Relaxed point defects in Rb2InAs7Ge4 (Cm)

Each is one defect in a periodic cell, named by the atoms that it adds and removes. Nearby atoms may have rearranged, and its site needn't be the most stable one. Unless it was free, the lattice is the bulk crystal's, which may come from another functional.

As in place of one Rb atom (As29Ge16In4Rb7, charge -2), loosely relaxed in r2SCAN:
56
Lattice="8.3225 5.7508 -0.0347 8.3225 -9.5847 -0.0347 -0.0041 -3.8339 -12.5203" pbc="T T T"
Rb 8.249 -5.749 -12.533
Rb 8.261 -9.914 -12.413
Rb 8.365 -1.715 -12.341
As 15.48 -8.074 -11.838
Ge 12.4 -9.576 -11.631
Ge 12.69 -5.775 -11.558
Ge 4.378 -3.83 -11.598
Ge 4.455 -7.661 -11.522
As 11.018 -7.582 -11.198
As 2.917 -5.766 -11.178
As 11.218 -3.786 -11.195
As 2.738 -2.03 -11.177
Ge 14.727 -5.908 -10.107
Ge 6.433 -3.833 -10.135
Ge 6 0.249 -10.112
Ge 6.489 -7.689 -10.015
Ge 11.555 -7.62 -8.788
Ge 3.472 -5.731 -8.776
Ge 11.753 -3.781 -8.787
Ge 3.462 -1.899 -8.822
As 5.941 -1.861 -8.684
As 5.903 -5.716 -8.563
As 13.965 -7.613 -8.46
As 14.163 -3.809 -8.546
As 10.541 -9.624 -7.806
As 10.51 -5.661 -7.76
As 2.338 -3.809 -7.763
As 10.583 -1.845 -7.769
Rb 16.039 -5.763 -6.266
Rb 7.766 -7.661 -6.154
Rb 7.763 -3.814 -6.159
Rb 7.768 0.023 -6.17
In 11.822 -5.749 -5.433
In 3.508 -3.836 -5.385
In 11.79 -1.918 -5.39
In 3.441 -0.02 -5.383
As 13.455 -3.834 -4.765
As 5.137 -1.908 -4.765
As 5.116 -5.763 -4.709
As 5.093 1.895 -4.749
As 9.625 -9.7 -3.781
As 9.684 1.966 -3.767
As 9.717 -5.772 -3.729
As 9.681 -1.922 -3.666
Ge 12.739 -3.84 -2.452
Ge 4.359 -1.906 -2.479
Ge 12.647 -0.002 -2.465
Ge 4.336 1.996 -2.444
As 10.229 -7.71 -2.295
As 10.195 0.039 -2.268
As 10.283 -3.917 -2.218
As 1.898 -1.901 -2.227
As 5.383 -3.829 -1.307
As 13.691 -1.901 -1.29
As 5.373 0.023 -1.345
As 13.805 -5.643 -1.124

As in place of one Rb atom (As29Ge16In4Rb7, charge -4), loosely relaxed in r2SCAN:
56
Lattice="8.3225 5.7508 -0.0347 8.3225 -9.5847 -0.0347 -0.0041 -3.8339 -12.5203" pbc="T T T"
Rb 8.275 -9.596 -12.478
Rb 8.311 -5.742 -12.495
Rb 8.311 -1.865 -12.376
Rb 8.276 1.934 -12.385
Ge 12.73 -9.605 -11.596
Ge 4.35 -7.664 -11.55
Ge 12.668 -5.745 -11.556
Ge 4.43 -3.836 -11.552
As 11.202 -7.702 -11.19
As 2.872 -5.72 -11.174
As 11.146 -3.832 -11.183
As 2.877 -1.93 -11.189
Ge 14.705 -5.734 -10.054
Ge 6.355 -7.664 -10.022
Ge 6.448 -3.818 -10.022
Ge 6.417 -0.057 -10.032
Ge 11.707 -7.612 -8.773
Ge 3.392 -5.787 -8.761
Ge 11.638 -3.822 -8.75
Ge 3.404 -1.91 -8.768
As 14.156 -7.704 -8.597
As 5.82 -5.712 -8.54
As 14.089 -3.831 -8.541
As 5.824 -1.943 -8.496
As 10.557 -9.58 -7.801
As 2.23 -3.832 -7.784
As 10.456 -5.695 -7.701
As 10.466 -1.922 -7.748
Rb 7.635 -7.405 -6.178
Rb 16.073 -5.727 -6.182
Rb 7.711 -0.244 -6.136
As 8.734 -3.913 -5.884
In 11.727 -5.758 -5.383
In 3.379 -3.843 -5.371
In 11.648 -1.919 -5.361
In 3.414 0.004 -5.364
As 13.374 -3.817 -4.786
As 4.991 -5.743 -4.68
As 5.037 -1.942 -4.742
As 5.09 1.9 -4.728
As 9.435 -5.552 -4.03
As 9.361 -2.3 -4.049
As 9.644 -9.491 -3.656
As 9.598 1.939 -3.657
Ge 12.599 -3.845 -2.495
Ge 4.316 -1.903 -2.442
Ge 12.505 0.042 -2.436
Ge 4.326 1.881 -2.419
As 10.118 -3.916 -2.342
As 1.847 -1.862 -2.214
As 10.272 -7.761 -2.087
As 10.123 0.173 -2.112
As 13.714 -5.762 -1.352
As 5.37 -3.822 -1.284
As 13.605 -1.886 -1.321
As 5.448 -0.03 -1.292

As in place of one Rb atom (As29Ge16In4Rb7, charge -3, atomic moments summing to 0.5 μB), loosely relaxed in r2SCAN:
56
Lattice="8.3225 5.7508 -0.0347 8.3225 -9.5847 -0.0347 -0.0041 -3.8339 -12.5203" pbc="T T T"
Rb 8.297 -5.739 -12.486
Rb 8.262 -9.591 -12.449
Rb 8.292 -1.862 -12.351
Rb 8.276 1.93 -12.388
Ge 12.716 -9.597 -11.587
Ge 4.371 -7.662 -11.551
Ge 12.671 -5.755 -11.571
Ge 4.422 -3.827 -11.544
As 11.179 -7.694 -11.205
As 2.876 -5.726 -11.186
As 11.159 -3.829 -11.209
As 2.864 -1.924 -11.194
Ge 14.699 -5.74 -10.054
Ge 6.374 -7.656 -10.017
Ge 6.431 -3.825 -10.001
Ge 6.397 -0.031 -10.008
Ge 11.727 -7.678 -8.803
Ge 3.391 -5.753 -8.777
Ge 11.672 -3.832 -8.794
Ge 3.389 -1.916 -8.77
As 14.155 -7.681 -8.563
As 5.805 -5.724 -8.521
As 14.104 -3.829 -8.544
As 5.805 -1.936 -8.495
As 10.546 -9.585 -7.786
As 10.535 -5.777 -7.809
As 2.2 -3.834 -7.776
As 10.502 -1.902 -7.821
Rb 7.664 -7.401 -6.185
Rb 16.071 -5.735 -6.16
Rb 7.719 -0.234 -6.142
As 8.683 -3.867 -5.744
In 11.752 -5.76 -5.441
In 3.363 -3.84 -5.368
In 11.637 -1.928 -5.4
In 3.423 0.002 -5.355
As 13.372 -3.81 -4.818
As 4.962 -5.759 -4.692
As 5.041 -1.951 -4.745
As 5.083 1.907 -4.719
As 9.482 -5.577 -4.004
As 9.372 -2.27 -3.972
As 9.647 -9.503 -3.651
As 9.59 1.949 -3.646
Ge 12.615 -3.846 -2.519
Ge 4.315 -1.911 -2.445
Ge 12.504 0.043 -2.443
Ge 4.312 1.891 -2.418
As 10.151 -3.946 -2.308
As 1.848 -1.866 -2.192
As 10.25 -7.733 -2.101
As 10.128 0.186 -2.095
As 13.699 -5.749 -1.348
As 5.379 -3.826 -1.288
As 13.603 -1.895 -1.346
As 5.426 -0.023 -1.292

As in place of one In atom (As29Ge16In3Rb8, charge +2), relaxed in r2SCAN:
56
Lattice="8.3225 5.7508 -0.0347 8.3225 -9.5847 -0.0347 -0.0041 -3.8339 -12.5203" pbc="T T T"
Rb 16.565 -7.662 -12.42
Rb 8.296 -9.596 -12.312
Rb 8.277 -5.759 -12.349
Rb 8.297 -1.9 -12.25
Ge 12.687 -5.748 -11.55
Ge 12.661 -9.594 -11.529
Ge 4.326 -7.668 -11.47
Ge 4.379 -3.849 -11.493
As 11.152 -7.662 -11.205
As 11.143 -3.851 -11.2
As 2.827 -5.719 -11.091
As 2.839 -1.96 -11.106
Ge 6.377 -7.69 -10.002
Ge 14.694 -5.76 -10.014
Ge 6.403 -3.853 -9.98
Ge 6.373 0.022 -10.003
Ge 11.662 -7.654 -8.795
Ge 11.666 -3.862 -8.791
Ge 3.433 -5.794 -8.69
Ge 3.439 -1.89 -8.705
As 14.073 -7.675 -8.536
As 5.839 -5.773 -8.493
As 14.079 -3.835 -8.542
As 5.845 -1.916 -8.506
As 10.499 -9.59 -7.819
As 10.495 -1.932 -7.813
As 10.526 -5.756 -7.74
As 2.354 -3.838 -7.532
Rb 15.988 -5.723 -6.253
Rb 7.744 -0.017 -6.282
Rb 7.769 -7.665 -6.241
Rb 7.761 -3.863 -6.193
In 11.858 -5.757 -5.428
In 11.651 -1.982 -5.433
In 3.337 0.056 -5.405
As 3.502 -3.838 -5.311
As 4.924 -5.705 -4.789
As 13.431 -3.766 -4.758
As 4.929 -1.974 -4.792
As 5.121 1.837 -4.718
As 9.767 1.92 -3.86
As 9.585 -9.56 -3.693
As 9.707 -5.761 -3.726
As 9.572 -1.935 -3.694
Ge 12.663 -3.841 -2.474
Ge 4.312 -1.928 -2.413
Ge 12.624 0.013 -2.445
Ge 4.349 1.907 -2.435
As 10.168 0.038 -2.277
As 10.23 -7.659 -2.198
As 10.216 -3.848 -2.205
As 1.859 -1.951 -2.248
As 13.672 -5.763 -1.289
As 5.313 -3.832 -1.255
As 13.67 -1.903 -1.329
As 5.356 -0.023 -1.275

As in place of one In atom (As29Ge16In3Rb8, charge +1, atomic moments summing to 0.5 μB), relaxed in r2SCAN:
56
Lattice="8.3225 5.7508 -0.0347 8.3225 -9.5847 -0.0347 -0.0041 -3.8339 -12.5203" pbc="T T T"
Rb 16.58 -7.649 -12.439
Rb 8.279 -5.769 -12.38
Rb 8.3 -9.594 -12.334
Rb 8.325 -1.906 -12.297
Ge 12.691 -5.748 -11.553
Ge 12.68 -9.593 -11.535
Ge 4.326 -7.669 -11.478
Ge 4.39 -3.851 -11.501
As 11.167 -7.666 -11.195
As 11.147 -3.852 -11.187
As 2.833 -5.718 -11.093
As 2.857 -1.955 -11.111
Ge 6.386 -7.692 -10.016
Ge 14.706 -5.76 -10.021
Ge 6.42 -3.851 -9.994
Ge 6.395 0.02 -10.006
Ge 11.687 -7.662 -8.79
Ge 11.684 -3.858 -8.787
Ge 3.441 -5.789 -8.7
Ge 3.453 -1.89 -8.714
As 14.101 -7.675 -8.534
As 5.849 -5.774 -8.508
As 14.101 -3.835 -8.543
As 5.861 -1.917 -8.511
As 10.515 -9.592 -7.811
As 10.511 -1.93 -7.808
As 10.555 -5.76 -7.737
As 2.375 -3.834 -7.563
Rb 7.768 -7.66 -6.229
Rb 16.011 -5.731 -6.2
Rb 7.752 -3.865 -6.176
Rb 7.762 -0.019 -6.235
In 11.861 -5.759 -5.41
In 11.642 -1.987 -5.411
In 3.332 0.063 -5.383
As 3.471 -3.836 -5.282
As 4.907 -5.703 -4.771
As 13.434 -3.765 -4.75
As 4.915 -1.975 -4.772
As 5.127 1.838 -4.71
As 9.781 1.923 -3.806
As 9.585 -9.486 -3.681
As 9.708 -5.761 -3.729
As 9.566 -2.011 -3.683
Ge 12.645 -3.835 -2.469
Ge 4.248 -1.919 -2.404
Ge 12.559 0.001 -2.438
Ge 4.329 1.906 -2.432
As 1.8 -1.871 -2.284
As 10.109 -0.038 -2.324
As 10.207 -7.62 -2.211
As 10.195 -3.889 -2.223
As 13.67 -5.76 -1.301
As 5.269 -3.835 -1.269
As 13.664 -1.896 -1.332
As 5.35 -0.027 -1.285

As in place of one In atom (As29Ge16In3Rb8, charge -1, atomic moments summing to 0.5 μB), relaxed in r2SCAN:
56
Lattice="8.3225 5.7508 -0.0347 8.3225 -9.5847 -0.0347 -0.0041 -3.8339 -12.5203" pbc="T T T"
Rb 8.284 -9.563 -12.348
Rb 8.308 -5.741 -12.348
Rb 8.276 -1.931 -12.332
Rb 8.4 1.911 -12.082
Ge 12.764 -9.579 -11.571
Ge 4.404 -7.694 -11.498
Ge 12.73 -5.759 -11.519
Ge 4.31 -3.838 -11.49
As 11.219 -7.681 -11.197
As 2.843 -5.831 -11.222
As 11.196 -3.851 -11.188
As 2.858 -1.84 -11.218
Ge 14.732 -5.732 -9.974
Ge 6.358 -7.622 -9.913
Ge 6.3 -3.851 -9.94
Ge 6.377 -0.077 -9.908
Ge 11.697 -7.686 -8.776
Ge 3.159 -5.69 -8.796
Ge 11.666 -3.836 -8.768
Ge 3.18 -1.986 -8.79
As 14.114 -7.681 -8.511
As 5.599 -5.724 -8.451
As 14.079 -3.824 -8.493
As 5.615 -1.968 -8.449
As 1.667 -3.832 -8.344
As 10.504 -9.579 -7.764
As 10.47 -1.932 -7.779
As 10.551 -5.769 -7.747
Rb 7.742 -7.631 -6.2
Rb 16.11 -5.753 -6.192
Rb 7.735 -3.845 -6.2
Rb 7.779 -0.034 -6.235
In 11.843 -5.76 -5.4
As 3.632 -3.831 -5.403
In 11.716 -1.903 -5.418
In 3.431 -0.022 -5.373
As 13.436 -3.775 -4.77
As 5.005 -5.688 -4.673
As 5.133 1.86 -4.705
As 5.027 -1.996 -4.647
As 9.951 1.909 -3.866
As 9.664 -9.542 -3.694
As 9.707 -5.752 -3.707
As 9.65 -1.954 -3.668
Ge 12.689 -3.833 -2.467
Ge 12.659 -0.015 -2.39
Ge 4.346 1.918 -2.414
As 1.855 -1.941 -2.286
Ge 4.312 -1.924 -2.344
As 10.206 0.028 -2.308
As 10.209 -7.649 -2.23
As 10.233 -3.861 -2.231
As 13.762 -5.742 -1.33
As 5.39 -3.849 -1.25
As 13.726 -1.935 -1.277
As 5.352 0.001 -1.224

As in place of one Ge atom (As29Ge15In4Rb8, charge +1), loosely relaxed in r2SCAN:
56
Lattice="8.3225 5.7508 -0.0347 8.3225 -9.5847 -0.0347 -0.0041 -3.8339 -12.5203" pbc="T T T"
Rb 8.28 -9.582 -12.393
Rb 16.589 -7.65 -12.426
Rb 8.308 -5.743 -12.372
Rb 8.29 -1.912 -12.395
Ge 12.703 -9.574 -11.568
Ge 12.706 -5.75 -11.55
Ge 4.283 -3.835 -11.587
Ge 4.371 -7.678 -11.534
As 11.179 -7.667 -11.201
As 2.834 -5.766 -11.167
As 11.173 -3.837 -11.197
As 2.84 -1.9 -11.171
Ge 6.381 -7.661 -10.01
Ge 14.726 -5.749 -10.021
As 6.238 -3.836 -10.008
Ge 6.386 -0.01 -10.005
Ge 11.697 -7.677 -8.792
Ge 3.312 -5.743 -8.754
Ge 11.698 -3.832 -8.789
Ge 3.313 -1.93 -8.757
As 14.116 -7.682 -8.53
As 5.747 -5.732 -8.511
As 14.117 -3.818 -8.529
As 5.747 -1.942 -8.51
As 10.533 -9.591 -7.776
As 10.55 -5.754 -7.781
As 10.531 -1.917 -7.775
As 2.173 -3.835 -7.73
Rb 7.76 -7.669 -6.154
Rb 16.058 -5.747 -6.209
Rb 7.756 0.002 -6.151
Rb 7.757 -3.837 -6.132
In 11.797 -5.753 -5.42
In 3.46 -3.834 -5.38
In 11.787 -1.919 -5.416
In 3.469 0 -5.384
As 5.106 -5.751 -4.763
As 13.435 -3.832 -4.792
As 5.112 -1.92 -4.758
As 5.117 1.911 -4.753
As 9.684 -9.582 -3.691
As 9.687 -5.756 -3.687
As 9.681 -1.91 -3.684
As 9.674 1.927 -3.687
Ge 4.381 -5.761 -2.467
Ge 12.702 -3.828 -2.499
Ge 4.382 -1.926 -2.466
Ge 4.378 1.923 -2.465
As 10.255 -7.67 -2.192
As 10.258 -3.834 -2.197
As 1.935 -1.909 -2.164
As 10.259 0.007 -2.195
As 13.703 -5.75 -1.321
As 5.379 -3.841 -1.285
As 13.706 -1.919 -1.309
As 5.394 -0.003 -1.275

As in place of one Ge atom (As29Ge15In4Rb8, charge -1), relaxed in r2SCAN:
56
Lattice="8.3225 5.7508 -0.0347 8.3225 -9.5847 -0.0347 -0.0041 -3.8339 -12.5203" pbc="T T T"
Rb 8.372 -9.57 -12.423
Rb 8.382 -5.769 -12.39
Rb 8.319 1.926 -12.352
Rb 8.34 -1.911 -12.312
Ge 12.749 -9.591 -11.532
Ge 4.397 -7.674 -11.48
Ge 12.744 -5.743 -11.537
Ge 4.429 -3.832 -11.493
As 11.221 -7.669 -11.185
As 11.202 -3.845 -11.163
As 2.893 -5.738 -11.126
As 2.899 -1.919 -11.133
Ge 6.419 -7.684 -9.962
Ge 14.757 -5.731 -10.011
Ge 6.437 -3.847 -9.965
Ge 6.431 0.005 -9.969
Ge 11.711 -7.663 -8.765
Ge 11.706 -3.843 -8.759
Ge 3.392 -5.753 -8.713
Ge 3.403 -1.917 -8.724
As 14.135 -7.648 -8.534
As 5.812 -5.764 -8.481
As 14.122 -3.848 -8.5
As 5.823 -1.916 -8.487
As 10.535 -5.755 -7.765
As 10.54 -1.926 -7.765
As 10.565 -9.586 -7.746
As 2.245 -3.826 -7.701
Rb 7.749 -3.854 -6.263
Rb 7.722 0.066 -6.218
Rb 7.639 -7.74 -6.129
Rb 16.015 -5.723 -6.082
In 11.654 -5.745 -5.33
In 3.494 -3.821 -5.34
In 11.654 -1.916 -5.328
In 3.497 -0.013 -5.35
As 5.069 -5.791 -4.735
As 5.159 -1.917 -4.706
As 5.068 1.961 -4.732
As 13.251 -3.834 -4.531
As 9.446 -5.963 -3.768
As 9.444 -1.698 -3.779
As 9.723 -9.606 -3.644
As 9.71 1.961 -3.641
As 8.715 -3.824 -2.863
Ge 12.693 -0.022 -2.454
Ge 4.429 -1.916 -2.408
Ge 4.399 1.929 -2.409
As 12.328 -3.838 -2.268
As 10.274 -7.725 -2.177
As 10.246 0.069 -2.18
As 1.97 -1.909 -2.129
As 13.718 -5.689 -1.302
As 13.705 -1.982 -1.309
As 5.406 -3.854 -1.222
As 5.461 0.006 -1.237

As in place of one Ge atom (As29Ge15In4Rb8, charge -3), relaxed in r2SCAN:
56
Lattice="8.3225 5.7508 -0.0347 8.3225 -9.5847 -0.0347 -0.0041 -3.8339 -12.5203" pbc="T T T"
Rb 16.487 -7.68 -12.536
Rb 8.377 -5.748 -12.395
Rb 8.4 -1.91 -12.199
Ge 12.844 -9.683 -11.581
Ge 12.653 -5.755 -11.599
Ge 4.388 -7.693 -11.489
Ge 4.473 -3.843 -11.514
As 11.233 -7.745 -11.238
As 2.916 -5.727 -11.145
As 11.168 -3.839 -11.13
As 2.928 -1.941 -11.141
Ge 14.701 -5.724 -10.098
Ge 6.42 -7.692 -9.981
Ge 6.452 -3.86 -9.941
Ge 6.442 0.022 -9.937
Ge 11.671 -7.675 -8.815
Ge 3.396 -5.757 -8.731
Ge 11.676 -3.861 -8.729
Ge 3.42 -1.934 -8.736
As 14.09 -7.599 -8.559
As 5.822 -5.781 -8.463
As 14.113 -3.856 -8.536
As 5.837 -1.934 -8.462
As 10.498 -1.91 -7.817
As 10.603 -9.606 -7.728
As 10.502 -5.789 -7.749
As 2.252 -3.832 -7.708
Rb 7.676 0.143 -6.377
Rb 7.643 -7.724 -5.988
Rb 15.932 -5.67 -6.048
Rb 7.824 -3.843 -6.035
In 3.483 -3.799 -5.337
In 11.542 -1.778 -5.348
In 3.559 -0.009 -5.336
In 11.56 -5.849 -5.246
As 5.07 -5.758 -4.71
As 5.183 -1.937 -4.675
As 5.118 1.962 -4.677
As 12.982 -3.782 -4.567
As 9.383 -1.268 -3.858
As 9.772 -9.662 -3.678
As 9.674 2.041 -3.7
As 9.572 -6.017 -3.47
As 9.456 -3.491 -2.817
As 11.872 -3.903 -2.361
Ge 4.45 -1.964 -2.361
Ge 12.646 0.003 -2.444
Ge 4.495 1.848 -2.329
As 1.984 -1.904 -2.176
As 10.204 0.245 -2.211
As 10.352 -7.914 -2.148
As 13.403 -2.059 -1.417
As 13.982 -6.014 -1.176
As 5.441 -3.911 -1.212
As 5.547 -0.088 -1.228
Rb 8.38 -5.719 -0.13

As in place of one Ge atom (As29Ge15In4Rb8, charge -2, atomic moments summing to 0.5 μB), loosely relaxed in r2SCAN:
56
Lattice="8.3225 5.7508 -0.0347 8.3225 -9.5847 -0.0347 -0.0041 -3.8339 -12.5203" pbc="T T T"
Rb 8.328 -9.558 -12.481
Rb 16.578 -7.669 -12.494
Rb 8.298 -5.746 -12.33
Rb 8.448 -1.938 -12.153
Ge 12.859 -9.678 -11.55
Ge 12.718 -5.772 -11.577
Ge 4.376 -7.691 -11.51
Ge 4.445 -3.819 -11.513
As 11.261 -7.735 -11.252
As 2.905 -5.724 -11.17
As 11.194 -3.872 -11.18
As 2.918 -1.915 -11.135
Ge 6.387 -7.684 -9.973
Ge 14.728 -5.738 -10.036
Ge 6.421 -3.851 -9.935
Ge 6.451 0.009 -9.901
Ge 11.692 -7.681 -8.816
Ge 3.363 -5.752 -8.753
Ge 11.678 -3.859 -8.775
Ge 3.391 -1.929 -8.726
As 14.101 -7.62 -8.513
As 5.782 -5.775 -8.468
As 14.103 -3.845 -8.522
As 5.811 -1.94 -8.443
As 10.516 -5.777 -7.776
As 10.483 -1.926 -7.849
As 10.57 -9.59 -7.744
As 2.199 -3.836 -7.738
Rb 7.659 0.091 -6.259
Rb 7.65 -7.688 -6.064
Rb 15.971 -5.673 -6.074
Rb 7.722 -3.842 -6.078
In 3.401 -3.797 -5.356
In 11.58 -1.859 -5.407
In 11.669 -5.771 -5.342
In 3.478 0.028 -5.328
As 4.998 -5.76 -4.757
As 5.082 -1.925 -4.694
As 5.094 1.967 -4.695
As 13.177 -3.769 -4.638
As 9.397 -1.628 -3.838
As 9.599 1.978 -3.702
As 9.695 -9.556 -3.646
As 9.554 -5.808 -3.645
Ge 12.575 -0.033 -2.494
As 9.84 -3.61 -2.446
Ge 4.326 -1.953 -2.392
Ge 4.453 1.912 -2.357
As 12.351 -3.897 -2.334
As 10.107 0.069 -2.26
As 10.282 -7.661 -2.199
As 1.862 -1.917 -2.188
As 13.594 -1.948 -1.374
As 5.337 -3.918 -1.278
As 5.433 -0.058 -1.263
As 5.726 3.512 -1.087

Ge in place of one In atom (As56Ge33In7Rb16, charge +1), relaxed in r2SCAN:
112
Lattice="0.0041 -7.6677 12.5203 0.0041 7.6677 12.5203 -16.645 0 0.0695" pbc="T T T"
Rb -0.079 -0.001 0.195
Ge -12.25 0.001 1.107
As -5.473 0.001 1.389
Ge -10.215 0 2.61
Ge -4.99 0 3.805
Ge -13.233 -1.936 3.903
Ge -13.232 1.939 3.903
As -2.566 0 4.049
As -10.813 -1.929 4.097
As -10.812 1.93 4.097
As -6.163 -1.916 4.809
As -6.163 1.916 4.809
As -14.296 0.002 5.064
Rb -0.648 -1.928 6.333
Rb -0.649 1.932 6.332
Rb -8.895 -3.833 6.409
Rb -8.877 0.002 6.412
Rb -8.894 3.838 6.408
In -13.275 -3.87 7.195
In -4.881 -1.919 7.152
In -4.881 1.919 7.152
In -13.274 3.871 7.195
Ge -13.121 0.001 7.276
As -3.245 -3.837 7.797
As -11.689 -1.868 7.805
As -3.243 0 7.801
As -11.688 1.869 7.805
As -3.245 3.836 7.797
As -15.176 0 8.747
As -15.369 -3.855 8.919
As -6.997 -1.919 8.877
As -6.996 1.919 8.877
As -15.368 3.857 8.919
Ge -3.954 -3.834 10.099
Ge -3.958 0.001 10.101
Ge -3.955 3.834 10.099
Ge -12.292 -5.753 10.155
Ge -12.316 -1.906 10.164
Ge -12.316 1.91 10.163
Ge -12.292 5.754 10.155
As -14.774 -1.88 10.346
As -14.774 1.882 10.345
As -14.744 -5.754 10.424
As -6.41 -3.834 10.375
As -6.415 0 10.372
As -6.411 3.834 10.375
As -14.743 5.757 10.424
As -2.941 -5.75 11.279
As -11.293 -3.827 11.328
As -2.943 -1.916 11.28
As -11.279 0.002 11.317
As -2.942 1.917 11.28
As -11.292 3.829 11.329
As -2.941 5.75 11.279
Rb -8.333 -5.751 12.744
Rb -0.06 -3.836 12.721
Rb -8.328 -1.914 12.748
Rb -8.328 1.913 12.748
Rb -0.06 3.834 12.72
Rb -8.334 5.748 12.744
Rb -0.068 -0.001 12.764
Ge -3.939 -5.749 13.559
Ge -12.278 -3.839 13.627
Ge -3.939 -1.917 13.56
Ge -12.268 0.002 13.608
Ge -3.939 1.918 13.56
Ge -12.279 3.841 13.627
Ge -3.938 5.751 13.558
As -5.472 -3.833 13.909
As -5.471 0.001 13.909
As -5.472 3.835 13.909
As -13.799 -5.779 14.015
As -13.805 -1.915 13.951
As -13.806 1.918 13.951
As -13.8 5.782 14.014
Ge -1.929 -5.746 15.092
Ge -10.231 -3.813 15.116
Ge -1.929 -1.921 15.095
Ge -10.243 0.001 15.127
Ge -1.929 1.922 15.095
Ge -10.232 3.815 15.116
Ge -1.929 5.746 15.093
Ge -4.99 -3.832 16.327
Ge -4.987 0 16.325
Ge -4.99 3.833 16.327
Ge -13.302 -1.908 16.366
Ge -13.302 1.91 16.366
As -2.568 -3.833 16.578
As -10.879 -1.914 16.615
As -2.564 0 16.572
As -10.879 1.916 16.616
As -2.568 3.833 16.578
As -6.163 -1.916 17.328
As -6.163 1.917 17.328
As -14.483 -3.831 17.355
As -14.475 0.001 17.382
As -14.484 3.834 17.355
Rb -0.636 -1.908 18.872
Rb -8.909 0.003 18.928
Rb -0.636 1.912 18.872
In -4.884 -1.917 19.674
In -13.191 0.001 19.723
In -4.884 1.916 19.674
As -3.244 0 20.316
As -11.563 -1.943 20.373
As -11.563 1.944 20.373
As -6.995 -1.916 21.402
As -15.317 0.001 21.438
As -6.995 1.916 21.401
Ge -3.95 0 22.619
As -6.406 0 22.896
As -11.262 0.001 23.855

Ge in place of one As atom (As55Ge33In8Rb16, charge -1), relaxed in r2SCAN:
112
Lattice="0.0041 -7.6677 12.5203 0.0041 7.6677 12.5203 -16.645 0 0.0695" pbc="T T T"
Rb -0.078 -0.003 0.173
Ge -12.279 0.001 1.078
As -5.469 0.001 1.378
Ge -10.257 0 2.6
Ge -13.316 -1.915 3.847
Ge -4.985 0 3.794
Ge -13.317 1.914 3.847
As -2.558 -0.001 4.031
As -10.892 -1.911 4.094
As -10.892 1.91 4.094
As -6.154 -1.911 4.799
As -6.155 1.911 4.799
As -14.497 -0.001 4.851
Rb -8.898 -3.828 6.406
Rb -0.667 -1.903 6.378
Rb -8.883 0.001 6.449
Rb -0.667 1.907 6.379
Rb -8.898 3.831 6.406
In -13.209 -3.833 7.189
In -4.927 -1.9 7.187
In -13.211 -0.001 7.19
In -4.929 1.898 7.187
In -13.209 3.831 7.189
As -3.266 -3.824 7.794
As -11.569 -1.917 7.832
As -3.262 -0.001 7.828
As -11.569 1.915 7.832
As -3.268 3.823 7.794
As -15.326 -3.835 8.907
As -7.055 -1.956 8.853
As -15.325 -0.001 8.91
As -7.056 1.954 8.853
As -15.326 3.834 8.907
Ge -12.282 -5.749 10.135
Ge -3.98 -3.821 10.097
Ge -12.282 -1.918 10.135
Ge -4.093 0 10.115
Ge -12.282 1.917 10.135
Ge -3.981 3.82 10.098
Ge -12.282 5.748 10.135
As -6.445 -3.826 10.345
As -6.445 3.826 10.344
As -14.739 -5.752 10.404
As -14.739 -1.919 10.404
Ge -6.561 -0.001 10.44
As -14.739 1.919 10.404
As -14.739 5.751 10.404
As -2.949 -5.746 11.262
As -11.273 -3.835 11.323
As -2.946 -1.903 11.253
As -11.276 -0.001 11.321
As -2.945 1.902 11.253
As -11.273 3.834 11.323
As -2.949 5.744 11.262
Rb -8.337 -5.748 12.733
Rb -0.081 -3.831 12.686
Rb -0.084 -0.002 12.678
Rb -0.082 3.827 12.685
Rb -8.337 5.745 12.734
Rb -8.359 -1.93 12.752
Rb -8.358 1.925 12.752
Ge -3.942 -5.746 13.541
Ge -3.934 -1.914 13.532
Ge -3.934 1.914 13.531
Ge -3.942 5.747 13.541
Ge -12.275 -3.835 13.603
Ge -12.28 0.001 13.598
Ge -12.275 3.836 13.602
As -5.468 -3.826 13.901
As -5.473 0 13.894
As -5.468 3.827 13.901
As -13.811 -5.751 13.95
As -13.813 -1.918 13.95
As -13.813 1.92 13.95
As -13.811 5.752 13.95
Ge -1.929 -5.747 15.071
Ge -10.255 -3.842 15.128
Ge -1.931 -1.916 15.079
Ge -10.259 0 15.12
Ge -1.931 1.914 15.079
Ge -10.254 3.841 15.127
Ge -1.929 5.746 15.07
Ge -4.984 -3.84 16.318
Ge -4.977 0 16.309
Ge -4.984 3.839 16.318
Ge -13.314 -1.919 16.366
Ge -13.313 1.919 16.366
As -2.559 -3.835 16.562
As -10.889 -1.918 16.608
As -2.553 -0.001 16.572
As -10.889 1.917 16.608
As -2.558 3.833 16.561
As -6.151 -1.916 17.319
As -6.151 1.916 17.319
As -14.489 -3.836 17.37
As -14.486 0 17.37
As -14.489 3.836 17.37
Rb -0.64 -1.921 18.885
Rb -8.905 0.002 18.916
Rb -0.64 1.924 18.885
In -4.896 -1.923 19.678
In -13.201 -0.001 19.709
In -4.894 1.922 19.678
As -3.254 -0.001 20.313
As -11.563 -1.92 20.353
As -11.563 1.918 20.353
As -7.005 -1.906 21.399
As -15.32 -0.001 21.426
As -7.005 1.906 21.398
Ge -3.961 -0.001 22.617
As -6.416 0.001 22.882
As -11.27 -0.001 23.84
